Relaxed structures: Cc Cu2SnS3(010) on Pm-3m SrTiO3(110)

1 cell of Cu2SnS3(010) on 2 of SrTiO3(110), with [100] along [1-11]; the film is strained by +2.3% and +1.9% in the plane and −1.7% along its normal. The learned potential PET-MAD placed the film on the substrate, for up to three pairs of terminations. DFT then relaxed up to 6 Å on each side of the interface, with the rest of the substrate held and the rest of the film rigid, and the same atoms of each slab alone.

The interface (16 Cu, 42 O, 24 S, 8 Sn, 14 Sr and 14 Ti atoms), relaxed in r2SCAN+rVV10:
118
Lattice="3.902 5.5182 0 -3.902 5.5182 0 0 0 53.76" pbc="T T F"
O -1.948 4.438 6.571
O 1.954 4.438 6.571
O 0.002 2.602 7.477
O 0.002 8.12 7.477
Ti -1.95 3.034 7.6
Ti 1.952 3.034 7.6
Sr 0.001 0.075 7.654
Sr 0.002 5.593 7.654
O -1.95 6.721 8.89
O 1.952 6.721 8.89
O -1.952 3.964 9.15
O 1.951 3.964 9.15
Sr 0.001 2.793 10.424
O 0 5.502 10.385
Ti -1.949 5.583 10.377
Ti 1.953 5.583 10.377
Sr 0.001 8.312 10.424
O 0 11.02 10.385
O -1.951 4.139 11.77
O 1.951 4.139 11.77
O -1.951 6.898 11.77
O 1.951 6.898 11.77
Sr 0 0 13.15
Ti -1.951 2.759 13.15
O 0 2.759 13.15
Ti 1.951 2.759 13.15
Sr 0 5.518 13.15
O 0 8.277 13.15
O -1.951 4.139 14.529
O 1.951 4.139 14.529
O -1.951 6.898 14.529
O 1.951 6.898 14.529
O 0 0 15.909
Sr 0 2.759 15.909
Ti -1.951 5.518 15.909
O 0 5.518 15.909
Ti 1.951 5.518 15.909
Sr 0 8.277 15.909
O -1.951 4.139 17.288
O 1.951 4.139 17.288
O -1.951 6.898 17.288
O 1.951 6.898 17.288
Sr 0 0 18.668
Ti -1.951 2.759 18.668
O 0 2.759 18.668
Ti 1.951 2.759 18.668
Sr 0 5.518 18.668
O 0 8.277 18.668
O -1.933 4.157 20.011
O 1.929 4.156 20.011
O -1.941 6.922 20.108
O 1.937 6.921 20.106
Sr 0.002 2.779 21.378
Ti -1.94 5.535 21.43
Ti 1.962 5.537 21.428
Sr 0.003 8.272 21.387
O -0.005 10.994 21.39
O -0.005 5.492 21.474
O -1.978 3.97 22.685
O 1.976 3.971 22.686
O -2.016 6.708 22.937
O 2.011 6.71 22.932
Ti -1.975 2.824 24.107
Ti 1.972 2.826 24.105
O -0.002 7.912 24.058
Sr -0.003 0.147 24.174
O 0 2.811 24.199
Sr -0.004 5.447 24.376
O -2.418 4.106 25.351
O 2.419 4.1 25.355
S 1.893 6.888 26.439
S -1.894 6.892 26.457
Sn 0.003 8.593 26.503
Cu -0.005 2.355 26.907
S 0.016 4.251 28.16
Cu -1.911 5.486 28.312
Cu 1.921 5.524 28.341
S -0.004 9.883 28.518
Sn -0.106 2.775 30.078
S -1.837 6.978 30.111
S 1.818 6.886 30.18
Cu 0.038 8.323 30.199
Cu 2.004 5.574 32.043
S 0.1 4.214 32.144
S -0.102 9.641 32.081
Sn -2.053 5.554 32.173
S 1.94 7.042 33.822
Cu -0.013 8.273 33.923
Cu -0.014 2.754 33.962
S -1.961 7.043 34.062
Sn 1.847 5.551 35.712
S 0.101 9.734 35.739
S -0.106 4.122 35.803
Cu -1.902 5.575 35.84
Cu 0.053 2.815 37.679
S -2.053 6.882 37.717
S 2.051 6.973 37.781
Sn -0.102 8.313 37.81
S -0.011 4.282 39.459
Cu -1.964 5.514 39.559
Cu 1.937 5.513 39.598
S -0.01 9.803 39.699
Sn -0.104 2.792 41.349
S 1.845 6.881 41.439
S -1.85 6.975 41.376
Cu 0.049 8.334 41.476
S -0.101 9.665 43.324
S 0.084 4.224 43.399
Cu 1.995 5.595 43.412
Sn -2.052 5.583 43.452
S 1.927 7.158 45.115
Cu -0.002 2.822 45.3
S -1.943 7.097 45.324
Cu -0.038 8.437 45.291
Cu -1.89 5.193 46.539
Sn 2.025 5.165 46.453
S -0.018 4.162 47.168
S 0.147 9.695 47.219

The strained slab of Cc Cu2SnS3(010) alone (16 Cu, 24 S and 8 Sn atoms), relaxed in r2SCAN+rVV10:
48
Lattice="3.902 5.5182 0 -3.902 5.5182 0 0 0 34.56" pbc="T T F"
S 2.086 6.928 6.822
S -2.014 6.912 6.883
Cu 0.029 2.446 7.485
Sn 0.046 7.908 7.575
S -0.002 4.339 8.722
Cu -1.963 5.561 8.736
Cu 1.899 5.657 8.728
S -0.036 9.902 8.913
Sn -0.113 2.818 10.594
S -1.877 6.991 10.644
Cu 0.045 8.378 10.64
S 1.837 6.903 10.703
Cu 1.997 5.577 12.562
S -0.109 9.644 12.6
S 0.093 4.216 12.663
Sn -2.06 5.556 12.693
S 1.933 7.044 14.342
Cu -0.021 8.275 14.442
Cu -0.021 2.756 14.481
S -1.968 7.046 14.581
Sn 1.84 5.553 16.231
S -0.113 4.125 16.322
S 0.094 9.737 16.259
Cu -1.909 5.577 16.359
Cu 0.046 2.817 18.198
S -2.06 6.885 18.236
S 2.044 6.976 18.3
Sn -0.109 8.315 18.329
S -0.018 4.285 19.978
Cu -1.972 5.516 20.079
Cu 1.93 5.516 20.117
S -0.017 9.805 20.218
Sn -0.111 2.794 21.868
S -1.857 6.978 21.895
S 1.838 6.884 21.958
Cu 0.042 8.336 21.995
S -0.108 9.668 23.843
S 0.077 4.227 23.918
Cu 1.988 5.597 23.931
Sn -2.059 5.586 23.971
S 1.92 7.16 25.634
Cu -0.009 2.824 25.82
S -1.95 7.099 25.843
Cu -0.046 8.44 25.81
Sn 2.018 5.168 26.972
Cu -1.897 5.196 27.058
S -0.025 4.165 27.687
S 0.14 9.698 27.739

The interface (16 Cu, 42 O, 24 S, 8 Sn, 14 Sr and 14 Ti atoms), relaxed in r2SCAN+rVV10:
118
Lattice="3.902 5.5182 0 -3.902 5.5182 0 0 0 56" pbc="T T F"
O -1.948 4.438 6.677
O 1.954 4.438 6.677
O 0.002 2.602 7.583
O 0.002 8.12 7.583
Ti -1.95 3.034 7.706
Ti 1.952 3.034 7.706
Sr 0.001 0.075 7.759
Sr 0.002 5.593 7.759
O -1.95 6.721 8.996
O 1.952 6.721 8.996
O -1.952 3.964 9.256
O 1.951 3.964 9.256
Sr 0.001 2.793 10.529
O 0 5.502 10.491
Ti -1.949 5.583 10.483
Ti 1.953 5.583 10.483
Sr 0.001 8.312 10.529
O 0 11.02 10.491
O -1.951 4.139 11.876
O 1.951 4.139 11.876
O -1.951 6.898 11.876
O 1.951 6.898 11.876
Sr 0 0 13.255
Ti -1.951 2.759 13.255
O 0 2.759 13.255
Ti 1.951 2.759 13.255
Sr 0 5.518 13.255
O 0 8.277 13.255
O -1.951 4.139 14.635
O 1.951 4.139 14.635
O -1.951 6.898 14.635
O 1.951 6.898 14.635
O 0 0 16.015
Sr 0 2.759 16.015
Ti -1.951 5.518 16.015
O 0 5.518 16.015
Ti 1.951 5.518 16.015
Sr 0 8.277 16.015
O -1.951 4.139 17.394
O 1.951 4.139 17.394
O -1.951 6.898 17.394
O 1.951 6.898 17.394
Sr 0 0 18.774
Ti -1.951 2.759 18.774
O 0 2.759 18.774
Ti 1.951 2.759 18.774
Sr 0 5.518 18.774
O 0 8.277 18.774
O -1.95 4.155 20.121
O 1.946 4.188 20.067
O 1.956 6.931 20.221
O -1.961 6.939 20.254
Sr -0.026 2.751 21.468
O -0.007 5.502 21.53
Ti 1.961 5.53 21.524
Sr 0.034 8.286 21.478
O -0.003 10.981 21.537
Ti -1.946 5.524 21.567
O 1.904 3.897 22.664
O -1.92 3.924 22.801
O 1.958 6.629 23.081
O -1.969 6.57 23.161
Ti 1.984 2.831 24.113
O -0.016 8.158 24.122
O -0.006 2.562 24.214
Ti -1.899 2.774 24.247
Sr 0.021 5.451 24.313
Sr -0.006 10.967 24.424
O 1.935 4.098 25.352
O -1.897 4.254 25.525
S 1.748 6.893 26.39
Cu 1.923 4.742 27.166
Sn -1.974 3.497 27.495
S 0.043 10.372 28.207
S 0.221 4.177 28.453
Cu -1.26 8.89 29.133
S 2.067 7.386 30.085
Cu -0.061 0.453 30.234
Sn 0.129 5.915 30.275
S -1.946 7.178 30.254
S 0.124 9.923 31.915
Cu -1.826 3.171 32.049
Cu 2.077 3.171 32.011
S 0.129 4.4 32.15
Sn 0.035 0.375 33.8
S -1.711 7.228 33.827
Cu 0.188 5.869 33.927
S 1.985 7.321 33.89
Cu -1.758 3.11 35.767
S 0.037 4.561 35.804
Sn 1.989 3.131 35.897
S 0.239 9.989 35.868
S 2.08 7.161 37.546
Cu 0.126 5.93 37.647
Cu 0.125 0.412 37.685
S -1.822 7.159 37.786
Sn -1.915 3.134 39.436
S 0.24 4.468 39.463
S 0.034 10.08 39.526
Cu 2.139 3.11 39.563
Cu 0.193 0.351 41.403
S -1.914 7.321 41.441
Sn 0.038 5.89 41.533
S 2.19 7.23 41.504
S 0.129 9.92 43.182
Cu -1.826 3.171 43.321
Cu 2.077 3.171 43.283
S 0.129 4.4 43.422
Sn 0.063 0.367 45.085
S 1.949 7.237 45.114
S -1.725 7.276 45.123
Cu 0.099 5.868 45.196
Cu -1.849 3.411 46.513
S 0.084 4.425 47.001
S 0.265 10.088 47.161
Sn 2.146 3.104 47.288
Cu -0.479 5.958 48.344
S -1.55 7.484 49.319

The strained slab of Cc Cu2SnS3(010) alone (16 Cu, 24 S and 8 Sn atoms), relaxed in r2SCAN+rVV10:
48
Lattice="3.902 5.5182 0 -3.902 5.5182 0 0 0 38.4" pbc="T T F"
S 2.343 7.419 7.535
Cu 3.405 5.912 8.549
Sn -1.762 3.034 9.57
S 0.266 4.509 9.707
S 0.082 9.876 9.862
Cu 2.058 3.35 10.371
Cu 0.059 0.276 11.665
S 2.162 7.234 11.741
Sn 0.043 5.843 11.773
S -1.989 7.177 11.756
Cu 2.062 3.135 13.538
S 0.108 9.858 13.461
Cu -1.841 3.135 13.576
S 0.114 4.364 13.677
Sn 0.02 0.339 15.327
S -1.726 7.192 15.354
S 1.969 7.285 15.417
Cu 0.173 5.833 15.454
Cu -1.774 3.074 17.294
S 0.022 4.525 17.332
Sn 1.974 3.095 17.424
S 0.224 9.953 17.395
S 2.064 7.125 19.073
Cu 0.11 0.376 19.212
Cu 0.111 5.894 19.174
S -1.837 7.123 19.313
Sn -1.931 3.098 20.963
S 0.225 4.433 20.99
Cu 2.124 3.074 21.091
S 0.018 10.044 21.053
Cu 0.177 0.315 22.93
S 2.175 7.194 23.031
S -1.929 7.285 22.968
Sn 0.023 5.854 23.06
S 0.113 9.884 24.709
Cu -1.841 3.135 24.849
Cu 2.062 3.135 24.81
S 0.114 4.364 24.949
Sn 0.047 0.331 26.612
S -1.741 7.24 26.65
S 1.933 7.2 26.641
Cu 0.083 5.832 26.723
Cu -1.864 3.375 28.04
S 0.069 4.389 28.528
S 0.249 10.052 28.688
Sn 2.13 3.068 28.815
Cu -0.494 5.922 29.872
S -1.565 7.448 30.846
